Relaxed structures: Fm-3m TiN(100) on I-42m Cu2ZnGeS4(110)

9 cells of TiN(100) on 2 of Cu2ZnGeS4(110), with [01-3] along [1-11]; the film is strained by +1.9% and −4.1% in the plane and +0.7% along its normal. The learned potential PET-MAD placed the film on the substrate, for up to three pairs of terminations. DFT then relaxed up to 6 Å on each side of the interface, with the rest of the substrate held and the rest of the film rigid, and the same atoms of each slab alone.

The slab of I-42m Cu2ZnGeS4(110) alone (24 Cu, 12 Ge, 48 S and 12 Zn atoms), relaxed in r2SCAN+rVV10:
96
Lattice="6.4677 0 0 2.0954 12.1741 0 0 0 35.84" pbc="T T F"
S 5.234 5.562 6.578
S 3.047 11.649 6.578
Cu 5.692 3.652 7.31
Cu 3.506 9.739 7.31
S 2.104 5.486 8.415
S 6.385 11.573 8.415
Ge 4.291 6.004 8.469
Ge 2.105 12.091 8.469
S 6.447 2.22 8.668
S 4.261 8.307 8.668
Zn 1.931 3.352 9.073
Zn 6.213 9.439 9.073
S 5.361 5.361 10.393
Cu 1.097 5.988 10.383
S 3.175 11.448 10.393
Cu 5.379 12.075 10.383
Cu 5.364 3.1 10.494
Cu 3.177 9.187 10.494
S 3.255 2.241 10.559
S 7.536 8.328 10.559
Zn 0 0 12.335
S 6.47 2.342 12.335
Ge 2.141 3.044 12.335
S 2.079 5.294 12.335
Zn 4.282 6.087 12.335
S 4.284 8.429 12.335
Ge 6.422 9.131 12.335
S 6.36 11.381 12.335
S 3.241 2.269 14.139
S 7.523 8.357 14.139
Cu 3.234 0 14.195
Cu 5.375 3.044 14.195
Cu 1.048 6.087 14.195
Cu 3.188 9.131 14.195
S 5.382 5.313 14.251
S 3.196 11.4 14.251
Ge 0 0 16.056
S 6.405 2.25 16.056
Zn 2.141 3.044 16.056
S 2.143 5.385 16.056
Ge 4.282 6.087 16.056
S 4.219 8.337 16.056
Zn 6.422 9.131 16.056
S 6.424 11.472 16.056
Cu 3.234 0 17.916
Cu 5.375 3.044 17.916
S 5.382 5.313 17.86
Cu 1.048 6.087 17.916
Cu 3.188 9.131 17.916
S 3.196 11.4 17.86
S 3.241 2.269 17.972
S 7.523 8.357 17.972
Zn 0 0 19.777
S 6.47 2.342 19.777
Ge 2.141 3.044 19.777
S 2.079 5.294 19.777
Zn 4.282 6.087 19.777
S 4.284 8.429 19.777
Ge 6.422 9.131 19.777
S 6.36 11.381 19.777
Cu 3.234 0 21.637
S 3.241 2.269 21.581
Cu 5.375 3.044 21.637
Cu 1.048 6.087 21.637
S 7.523 8.357 21.581
Cu 3.188 9.131 21.637
S 5.382 5.313 21.693
S 3.196 11.4 21.693
Ge 6.465 0.002 23.472
S 6.387 2.256 23.532
Zn 2.138 3.039 23.523
S 2.141 5.39 23.494
Ge 4.279 6.089 23.472
S 4.201 8.344 23.532
Zn 6.42 9.127 23.523
S 6.423 11.477 23.494
S 5.399 5.289 25.265
S 3.213 11.376 25.265
Cu 3.237 0.047 25.356
Cu 7.517 6.134 25.355
S 3.215 2.311 25.454
Cu 5.409 2.959 25.486
S 7.496 8.398 25.454
Cu 3.223 9.046 25.486
Zn 6.26 0.293 26.765
Zn 4.073 6.38 26.765
S 2.121 5.254 27.174
S 6.404 11.341 27.174
S 6.434 2.425 27.435
Ge 2.156 2.952 27.378
S 4.247 8.511 27.435
Ge 6.436 9.039 27.377
Cu 3.565 0.604 28.526
Cu 1.377 6.69 28.526
S 3.11 2.518 29.261
S 7.39 8.605 29.26
